Relaxed structures: Ia-3 Mg3P2(100) on Fd-3m Si(100)

1 cell of Mg3P2(100) on 10 of Si(100), with [010] along [01-2]; the film is strained by +1.5% and +1.5% in the plane and −1.2% along its normal. The learned potential PET-MAD placed the film on the substrate, for up to three pairs of terminations. DFT then relaxed up to 6 Å on each side of the interface, with the rest of the substrate held and the rest of the film rigid, and the same atoms of each slab alone.

The interface (20 H, 96 Mg, 64 P and 170 Si atoms), relaxed in r2SCAN+rVV10:
350
Lattice="3.8403 11.5209 0 -11.5209 3.8403 0 0 0 64" pbc="T T F"
H -1.917 1.659 7.611
H -9.598 5.5 7.611
H -5.758 5.5 7.611
H -1.917 5.5 7.611
H -9.598 9.34 7.611
H -5.758 9.34 7.611
H -1.917 9.34 7.611
H 1.923 9.34 7.611
H -5.758 13.18 7.611
H -1.917 13.18 7.611
H -9.606 3.691 8.761
H -5.766 3.691 8.761
H -1.926 3.691 8.761
H -9.606 7.531 8.761
H -5.766 7.531 8.761
H -1.926 7.531 8.761
H 1.915 7.531 8.761
H -5.766 11.371 8.761
H -1.926 11.371 8.761
H 1.915 11.371 8.761
Si -5.761 2.223 8.985
Si -1.92 2.223 8.985
Si -9.601 6.063 8.985
Si -5.761 6.063 8.985
Si -1.92 6.063 8.985
Si 1.92 6.063 8.985
Si -5.761 9.904 8.985
Si -1.92 9.904 8.985
Si 1.92 9.904 8.985
Si -5.761 13.744 8.985
Si -3.842 1.896 10.276
Si -0.001 1.895 10.276
Si -7.682 5.736 10.276
Si -3.842 5.736 10.276
Si -0.001 5.736 10.276
Si -7.682 9.576 10.276
Si -3.842 9.576 10.276
Si -0.001 9.576 10.276
Si -7.682 13.416 10.276
Si -3.842 13.416 10.276
Si -7.68 3.818 11.632
Si -3.84 3.818 11.632
Si 0 3.818 11.632
Si -7.68 7.658 11.632
Si -3.84 7.658 11.632
Si 0 7.658 11.632
Si -7.68 11.499 11.632
Si -3.84 11.498 11.632
Si 0 11.498 11.632
Si -7.68 15.339 11.632
Si -9.601 3.842 12.988
Si -5.761 3.842 12.988
Si -1.921 3.842 12.988
Si -9.601 7.683 12.988
Si -5.761 7.683 12.988
Si -1.921 7.683 12.988
Si 1.92 7.683 12.988
Si -5.761 11.523 12.988
Si -1.921 11.523 12.988
Si 1.92 11.523 12.988
Si -5.76 1.92 14.343
Si -1.92 1.92 14.343
Si -9.601 5.76 14.343
Si -5.76 5.76 14.343
Si -1.92 5.76 14.343
Si 1.92 5.76 14.343
Si -5.76 9.601 14.343
Si -1.92 9.601 14.343
Si 1.92 9.601 14.343
Si -5.76 13.441 14.343
Si -3.84 1.92 15.701
Si 0 1.92 15.701
Si -7.681 5.76 15.701
Si -3.84 5.76 15.701
Si 0 5.76 15.701
Si -7.681 9.601 15.701
Si -3.84 9.601 15.701
Si 0 9.601 15.701
Si -7.681 13.441 15.701
Si -3.84 13.441 15.701
Si 0 0 17.058
Si -7.681 3.84 17.058
Si -3.84 3.84 17.058
Si 0 3.84 17.058
Si -7.681 7.681 17.058
Si -3.84 7.681 17.058
Si 0 7.681 17.058
Si -7.681 11.521 17.058
Si -3.84 11.521 17.058
Si 0 11.521 17.058
Si -9.601 3.84 18.416
Si -5.76 3.84 18.416
Si -1.92 3.84 18.416
Si -9.601 7.681 18.416
Si -5.76 7.681 18.416
Si -1.92 7.681 18.416
Si 1.92 7.681 18.416
Si -5.76 11.521 18.416
Si -1.92 11.521 18.416
Si 1.92 11.521 18.416
Si -5.76 1.92 19.774
Si -1.92 1.92 19.774
Si -9.601 5.76 19.774
Si -5.76 5.76 19.774
Si -1.92 5.76 19.774
Si 1.92 5.76 19.774
Si -5.76 9.601 19.774
Si -1.92 9.601 19.774
Si 1.92 9.601 19.774
Si -5.76 13.441 19.774
Si -3.84 1.92 21.132
Si 0 1.92 21.132
Si -7.681 5.76 21.132
Si -3.84 5.76 21.132
Si 0 5.76 21.132
Si -7.681 9.601 21.132
Si -3.84 9.601 21.132
Si 0 9.601 21.132
Si -7.681 13.441 21.132
Si -3.84 13.441 21.132
Si 0 0 22.489
Si -7.681 3.84 22.489
Si -3.84 3.84 22.489
Si 0 3.84 22.489
Si -7.681 7.681 22.489
Si -3.84 7.681 22.489
Si 0 7.681 22.489
Si -7.681 11.521 22.489
Si -3.84 11.521 22.489
Si 0 11.521 22.489
Si -9.601 3.84 23.847
Si -5.76 3.84 23.847
Si -1.92 3.84 23.847
Si -9.601 7.681 23.847
Si -5.76 7.681 23.847
Si -1.92 7.681 23.847
Si 1.92 7.681 23.847
Si -5.76 11.521 23.847
Si -1.92 11.521 23.847
Si 1.92 11.521 23.847
Si -5.76 1.92 25.205
Si -1.92 1.92 25.205
Si -9.601 5.76 25.205
Si -5.76 5.76 25.205
Si -1.92 5.76 25.205
Si 1.92 5.76 25.205
Si -5.76 9.601 25.205
Si -1.92 9.601 25.205
Si 1.92 9.601 25.205
Si -5.76 13.441 25.205
Si -3.835 1.865 26.53
Si -3.845 5.789 26.526
Si -7.687 13.494 26.523
Si 0.004 2.017 26.569
Si -7.68 5.709 26.606
Si -0.002 5.783 26.595
Si -7.675 9.509 26.563
Si 0.007 9.511 26.567
Si -3.849 9.654 26.566
Si -3.836 13.477 26.609
Si -3.845 3.819 27.78
Si -7.731 11.513 27.752
Si -0.013 0.084 27.856
Si -3.901 7.731 27.862
Si 0.071 11.428 27.864
Si 0.034 3.917 28.013
Si -7.67 7.588 28.006
Si 0.026 7.65 28.04
Si -3.788 11.57 27.986
Si -7.628 3.821 28.065
Si -2.009 3.81 29.207
Si -2.03 7.715 29.229
Si -5.893 11.522 29.169
Si -5.573 3.815 29.334
Si -9.685 3.917 29.276
Si 2.068 7.639 29.332
Si -1.746 11.531 29.318
Si 1.948 11.463 29.277
Si -5.722 7.553 29.369
Si -9.557 7.76 29.434
Si -2.629 5.749 30.371
Si -6.524 13.47 30.408
Si -2.34 1.868 30.53
Si -6.215 9.585 30.483
Si 2.499 9.551 30.649
Si -9.897 5.793 30.7
Si -2.012 9.588 30.68
Si -5.035 1.969 30.752
Si -5.057 5.653 30.769
Si -8.917 9.679 30.825
Mg -3.675 12.359 30.968
P -4.065 9.923 31.736
P -0.329 1.745 31.842
P -1.557 5.955 32.294
P -5.374 13.599 32.347
Mg -6.801 3.111 33.007
Mg 0.812 6.434 33.003
Mg -9.155 6.762 33.063
Mg -2.398 8.197 33.083
Mg 1.11 9.944 33.081
Mg -7.561 12.431 33.078
Mg -0.892 3.713 33.234
Mg -5.694 8.674 33.214
Mg -3.69 5.121 33.424
Mg -10.477 4 33.456
Mg -4.528 11.624 33.825
P 1.153 4.52 34.646
P -8.248 4.911 34.559
P -0.47 8.69 34.639
P -6.658 10.57 34.627
P -4.404 7.182 34.72
P 3.071 10.405 34.708
P -2.756 3.115 34.758
P -2.612 12.813 34.759
Mg -1.647 1.06 35.844
Mg -6.275 5.897 35.919
Mg -1.669 10.753 35.857
Mg -8.626 9.635 35.956
Mg -4.582 2.259 36.236
Mg -7.718 2.941 36.199
Mg -0.949 4.148 36.232
Mg -2.323 7.606 36.209
Mg -7.154 12.609 36.246
Mg -9.433 6.535 36.282
Mg 1.246 9.493 36.346
Mg -5.38 8.958 36.363
P -7.417 7.79 37.363
P 0.265 11.629 37.363
P -0.011 2.119 37.64
P -5.771 4.04 37.643
P 2.459 7.698 37.642
P -3.302 9.619 37.642
P -1.656 5.869 37.921
P -5.496 13.55 37.921
Mg -10.276 4.202 38.972
Mg -3.709 4.692 38.971
Mg 0.399 7.046 38.972
Mg -4.554 11.376 38.973
Mg -1.934 1.025 39.062
Mg -6.653 6.069 39.061
Mg -8.179 9.509 39.062
Mg -1.376 10.712 39.062
Mg -7.314 2.891 39.388
Mg -0.554 3.964 39.386
Mg -2.755 7.772 39.386
Mg -7.517 12.688 39.387
P -2.616 2.989 40.596
P -8.377 4.91 40.597
P 1.315 5.183 40.597
P -4.627 6.557 40.596
P -0.696 8.75 40.598
P -6.457 10.671 40.597
P 3.235 10.942 40.598
P -2.707 12.317 40.599
Mg -4.674 2.012 41.807
Mg -9.437 6.927 41.807
Mg -5.395 8.651 41.806
Mg 1.365 9.725 41.808
Mg -10.098 3.749 42.133
Mg -3.296 4.952 42.133
Mg -0.014 6.786 42.134
Mg -4.732 11.829 42.134
Mg -1.521 1.285 42.223
Mg -6.475 5.615 42.222
Mg -8.355 9.963 42.224
Mg -1.79 10.453 42.224
P -7.416 7.789 43.273
P 0.264 11.63 43.273
P 0.539 1.938 43.552
P -5.221 3.858 43.552
P 1.91 7.88 43.553
P -3.851 9.8 43.551
P -1.656 5.869 43.831
P -5.496 13.55 43.832
Mg -7.282 3.206 44.882
Mg -0.714 3.696 44.883
Mg -2.596 8.042 44.883
Mg -7.549 12.373 44.881
Mg -4.338 1.828 44.972
Mg -9.057 6.872 44.972
Mg -5.774 8.706 44.972
Mg 1.028 9.909 44.971
Mg -10.436 3.932 45.296
Mg -3.677 5.007 45.297
Mg 0.367 6.732 45.298
Mg -4.395 11.645 45.297
P -2.617 2.99 46.507
P 1.133 4.636 46.509
P -8.377 4.909 46.508
P -4.445 7.102 46.508
P -0.696 8.751 46.507
P 3.054 10.397 46.506
P -6.456 10.67 46.507
P -2.526 12.863 46.507
Mg -1.554 0.971 47.717
Mg -6.316 5.884 47.718
Mg -8.515 9.693 47.718
Mg -1.757 10.768 47.718
Mg -7.695 2.946 48.044
Mg -0.892 4.149 48.044
Mg -2.417 7.589 48.044
Mg -7.136 12.633 48.043
Mg -4.515 2.282 48.134
Mg -9.47 6.613 48.134
Mg -5.361 8.966 48.133
Mg 1.206 9.456 48.132
P -7.417 7.79 49.184
P 0.265 11.629 49.183
P -0.011 2.119 49.461
P -5.771 4.04 49.463
P 2.459 7.698 49.463
P -3.302 9.619 49.462
P -1.656 5.869 49.742
P -5.496 13.55 49.742
Mg -3.699 4.751 50.703
Mg -1.841 0.91 50.833
Mg 0.384 7.018 50.786
Mg -4.602 11.322 50.839
Mg -10.21 4.276 50.876
Mg -6.677 5.978 50.938
Mg -1.426 10.741 50.865
Mg -8.188 9.597 50.973
Mg -7.157 2.846 51.111
Mg -7.725 12.735 51.142
Mg -0.564 3.959 51.17
Mg -2.713 7.791 51.234
P -2.635 2.953 52.302
P 1.242 5.145 52.369
P -4.583 6.548 52.385
P -0.674 8.79 52.423
P -6.471 10.964 52.532
P -2.85 12.329 52.535
P -8.317 4.647 52.556
P 3.404 10.938 52.58
Mg -5.498 13.539 52.914
Mg -9.038 7.047 53.32
Mg -5.763 8.602 53.27
Mg -4.786 2.118 53.607
Mg -1.736 1.19 53.812
Mg -3.437 4.829 53.823
Mg -1.513 10.615 53.877
Mg 0.395 6.968 53.955
Mg 1.719 9.659 54.179
Mg -6.513 5.606 54.284
Mg -8.155 10.131 54.484
P -7.363 7.806 54.942
P 0.313 11.688 55.185
P -5.048 3.956 55.424
P 1.854 7.772 55.652
Mg -4.177 2.06 56.465

The strained slab of Ia-3 Mg3P2(100) alone (96 Mg and 64 P atoms), relaxed in r2SCAN+rVV10:
160
Lattice="3.8403 11.5209 0 -11.5209 3.8403 0 0 0 40.32" pbc="T T F"
Mg -4.873 11.607 7.192
P 0.618 2.053 8.027
P -3.954 9.739 8.266
P -5.522 13.487 8.511
P -1.675 5.868 8.719
Mg -0.843 3.561 9.235
Mg -2.536 8.063 9.426
Mg -10.752 4.001 9.508
Mg -7.552 3.051 9.823
Mg -9.458 6.687 9.754
Mg -5.574 8.843 9.85
Mg -7.313 12.486 9.884
Mg -4.273 11.567 10.073
Mg -3.27 5.081 10.393
Mg -0.028 6.61 10.37
Mg 0.286 11.66 10.768
P 2.922 10.408 11.133
P -2.582 2.73 11.175
P -0.728 9.007 11.151
P -2.363 12.862 11.172
P 1.212 4.675 11.341
P -8.377 4.873 11.287
P -4.466 7.11 11.32
P -6.422 10.7 11.383
Mg -1.326 0.941 12.543
Mg -6.337 5.87 12.479
Mg -8.489 9.7 12.539
Mg -1.889 10.816 12.586
Mg -0.876 4.079 12.734
Mg -7.629 2.92 12.837
Mg -2.367 7.677 12.761
Mg 1.165 9.397 12.83
Mg -4.448 2.342 12.87
Mg -9.435 6.641 12.913
Mg -7.199 12.745 12.862
Mg -5.353 8.915 12.987
P -7.395 7.795 13.97
P 0.286 11.634 13.969
P 0.011 2.124 14.247
P -5.749 4.045 14.25
P 2.481 7.703 14.249
P -3.28 9.624 14.248
P -1.634 5.874 14.528
P -5.475 13.555 14.528
Mg -10.255 4.207 15.579
Mg -3.687 4.697 15.578
Mg 0.421 7.051 15.579
Mg -4.533 11.381 15.579
Mg -1.913 1.03 15.669
Mg -6.631 6.074 15.667
Mg -8.157 9.514 15.669
Mg -1.355 10.717 15.668
Mg -7.292 2.896 15.995
Mg -0.533 3.969 15.993
Mg -2.733 7.777 15.993
Mg -7.495 12.693 15.993
P -2.594 2.994 17.203
P -8.355 4.915 17.204
P 1.336 5.187 17.204
P -4.605 6.562 17.202
P -0.675 8.755 17.205
P -6.435 10.676 17.204
P 3.257 10.947 17.204
P -2.685 12.322 17.205
Mg -4.653 2.017 18.414
Mg -9.416 6.932 18.414
Mg -5.373 8.656 18.413
Mg 1.387 9.73 18.415
Mg -10.076 3.754 18.74
Mg -3.275 4.957 18.739
Mg 0.008 6.791 18.74
Mg -4.71 11.834 18.74
Mg -1.499 1.29 18.829
Mg -6.453 5.62 18.828
Mg -8.334 9.968 18.83
Mg -1.768 10.458 18.831
P -7.394 7.794 19.88
P 0.286 11.635 19.88
P 0.56 1.943 20.159
P -5.2 3.863 20.159
P 1.932 7.885 20.16
P -3.83 9.805 20.157
P -1.634 5.874 20.438
P -5.475 13.555 20.438
Mg -7.26 3.211 21.489
Mg -0.693 3.701 21.49
Mg -2.574 8.047 21.489
Mg -7.528 12.378 21.488
Mg -4.317 1.833 21.579
Mg -9.035 6.877 21.579
Mg -5.753 8.71 21.579
Mg 1.049 9.914 21.578
Mg -10.414 3.937 21.903
Mg -3.655 5.012 21.904
Mg 0.388 6.737 21.905
Mg -4.373 11.649 21.903
P -2.595 2.995 23.114
P 1.155 4.641 23.115
P -8.355 4.914 23.115
P -4.424 7.107 23.115
P -0.675 8.756 23.114
P 3.076 10.402 23.113
P -6.434 10.674 23.113
P -2.504 12.868 23.114
Mg -1.533 0.976 24.323
Mg -6.294 5.889 24.325
Mg -8.493 9.698 24.324
Mg -1.735 10.772 24.324
Mg -7.115 12.638 24.65
Mg -4.493 2.287 24.741
Mg -7.673 2.951 24.651
Mg -0.87 4.153 24.651
Mg -9.449 6.618 24.741
Mg -2.396 7.594 24.65
Mg -5.34 8.97 24.74
Mg 1.227 9.461 24.739
P -7.395 7.795 25.79
P 0.286 11.634 25.79
P 0.011 2.124 26.067
P -5.749 4.045 26.07
P 2.481 7.703 26.069
P -3.28 9.624 26.069
P -1.634 5.874 26.349
P -5.475 13.555 26.348
Mg -3.678 4.756 27.31
Mg -1.82 0.915 27.44
Mg 0.405 7.023 27.393
Mg -4.58 11.327 27.445
Mg -10.188 4.281 27.483
Mg -6.656 5.983 27.544
Mg -1.405 10.745 27.471
Mg -8.166 9.602 27.579
Mg -7.136 2.851 27.718
Mg -7.704 12.74 27.749
Mg -0.542 3.964 27.777
Mg -2.691 7.796 27.841
P -2.614 2.958 28.909
P 1.264 5.15 28.976
P -4.561 6.553 28.992
P -0.653 8.795 29.03
P -6.45 10.969 29.138
P -2.828 12.334 29.142
P -8.295 4.652 29.162
P 3.425 10.943 29.187
Mg -5.476 13.544 29.52
Mg -9.016 7.052 29.926
Mg -5.742 8.607 29.877
Mg -4.764 2.123 30.214
Mg -1.715 1.194 30.419
Mg -3.415 4.833 30.43
Mg -1.492 10.62 30.483
Mg 0.416 6.973 30.561
Mg 1.74 9.664 30.786
Mg -6.492 5.611 30.891
Mg -8.133 10.136 31.091
P -7.342 7.811 31.549
P 0.334 11.693 31.791
P -5.027 3.961 32.03
P 1.875 7.777 32.258
Mg -4.156 2.065 33.072

The strained slab of Ia-3 Mg3P2(100) alone (96 Mg and 64 P atoms), relaxed in r2SCAN+rVV10:
160
Lattice="3.8403 11.5209 0 -11.5209 3.8403 0 0 0 40.32" pbc="T T F"
Mg -1.749 7.46 7.218
Mg -3.597 11.455 7.239
P -2.664 9.457 8.147
P -1.106 5.518 8.287
P -4.223 13.414 8.289
P -10.344 5.627 8.608
Mg -9.553 3.466 9.494
Mg 0.39 3.95 9.491
Mg -6.369 2.753 9.822
Mg -2.795 4.659 9.824
Mg -4.336 8.565 9.856
Mg -1.001 10.37 9.856
Mg -0.444 1.066 10.338
Mg -8.725 6.347 10.341
Mg -1.257 7.118 10.3
Mg -4.085 11.835 10.321
P -1.694 3.007 11.315
P -7.477 4.403 11.313
P -3.627 6.58 11.254
P -9.454 8.525 11.29
P 0.224 8.803 11.292
P -5.557 10.132 11.294
P -1.705 12.352 11.255
P -7.397 14.249 11.288
Mg -3.497 1.782 12.544
Mg -5.676 5.63 12.543
Mg 1.135 6.699 12.516
Mg -6.473 12.233 12.518
Mg 0.428 3.535 12.819
Mg -9.6 3.877 12.819
Mg -7.51 9.19 12.759
Mg 2.177 9.744 12.757
Mg -4.319 8.582 12.893
Mg -1.014 10.349 12.894
Mg -6.644 2.572 12.986
Mg -2.529 4.84 12.984
P -4.587 3.706 13.981
P -8.427 11.386 13.98
P -0.472 5.535 14.259
P -6.232 7.455 14.26
P 0.899 11.477 14.261
P -4.862 13.397 14.258
P -10.347 5.626 14.539
P -2.667 9.466 14.539
Mg -0.879 0.608 15.589
Mg -8.292 6.802 15.59
Mg -1.725 7.293 15.591
Mg -3.607 11.639 15.59
Mg -3.823 1.985 15.678
Mg -5.349 5.425 15.68
Mg 1.453 6.629 15.679
Mg -6.785 12.303 15.68
Mg -9.246 3.721 16.004
Mg 0.075 3.689 16.004
Mg -4.687 8.604 16.004
Mg -0.644 10.329 16.006
P -1.797 2.473 17.213
P -7.377 4.939 17.215
P -3.627 6.587 17.215
P 0.123 8.233 17.216
P -9.388 8.506 17.216
P -5.456 10.699 17.215
P -1.707 12.347 17.215
P -7.467 14.266 17.214
Mg -6.608 2.843 18.425
Mg -2.565 4.567 18.424
Mg 1.995 9.449 18.425
Mg -7.326 9.481 18.426
Mg -0.467 0.868 18.75
Mg -3.645 1.532 18.839
Mg -5.526 5.879 18.841
Mg 1.04 6.369 18.841
Mg -8.705 6.543 18.751
Mg -1.903 7.745 18.751
Mg -3.428 11.186 18.751
Mg -6.372 12.562 18.84
P -4.586 3.705 19.89
P -8.427 11.387 19.891
P -1.022 5.716 20.168
P -6.781 7.637 20.171
P 1.449 11.295 20.17
P -4.313 13.216 20.17
P -10.347 5.626 20.449
P -2.667 9.466 20.449
Mg -9.406 3.452 21.501
Mg 0.234 3.958 21.5
Mg -4.72 8.289 21.499
Mg -0.612 10.643 21.5
Mg -6.227 2.788 21.59
Mg -2.945 4.622 21.59
Mg 2.332 9.266 21.59
Mg -7.664 9.666 21.589
Mg -0.847 0.923 21.915
Mg -8.325 6.488 21.916
Mg -1.565 7.561 21.914
Mg -3.766 11.369 21.914
P -1.616 3.018 23.126
P -7.558 4.393 23.126
P -3.626 6.586 23.124
P -9.388 8.507 23.125
P 0.304 8.779 23.125
P -5.637 10.153 23.123
P -1.707 12.346 23.126
P -7.468 14.268 23.125
Mg -3.486 1.801 24.336
Mg -5.685 5.609 24.335
Mg 1.073 6.684 24.335
Mg -6.405 12.248 24.334
Mg 0.412 3.505 24.661
Mg -9.583 3.905 24.661
Mg -4.307 8.549 24.661
Mg -7.486 9.212 24.75
Mg -1.025 10.383 24.661
Mg -6.641 2.529 24.752
Mg -2.532 4.882 24.751
Mg 2.155 9.719 24.752
P -4.587 3.706 25.801
P -8.427 11.386 25.801
P -0.472 5.535 26.08
P -6.232 7.455 26.08
P 0.899 11.477 26.081
P -4.862 13.397 26.078
P -10.347 5.626 26.36
P -2.667 9.466 26.359
Mg -0.88 0.648 27.341
Mg -8.292 6.759 27.342
Mg 1.438 6.666 27.439
Mg -6.77 12.265 27.439
Mg -3.828 1.953 27.515
Mg -5.342 5.461 27.516
Mg -1.745 7.274 27.59
Mg -3.584 11.662 27.593
Mg -9.264 3.697 27.8
Mg 0.09 3.711 27.799
Mg -4.62 8.618 27.814
Mg -0.716 10.317 27.814
P -1.709 2.474 29.015
P -7.463 4.934 29.011
P -3.698 6.609 29.03
P 0.206 8.218 29.041
P -5.538 10.719 29.043
P -1.631 12.329 29.031
P -9.387 8.514 29.073
P -7.472 14.256 29.069
Mg -6.23 2.98 29.976
Mg -2.936 4.438 29.974
Mg -6.985 8.98 29.982
Mg 1.648 9.959 29.985
Mg -0.571 0.836 30.492
Mg -8.596 6.572 30.49
Mg 1.435 6.659 30.481
Mg -6.782 12.27 30.48
Mg -3.82 1.545 30.839
Mg -5.339 5.879 30.847
P -4.584 3.71 31.677
P -6.888 7.398 32.026
P 1.558 11.54 32.03
P -8.435 11.383 32.225
Mg -7.504 9.363 33.055
Mg 2.155 9.568 33.051
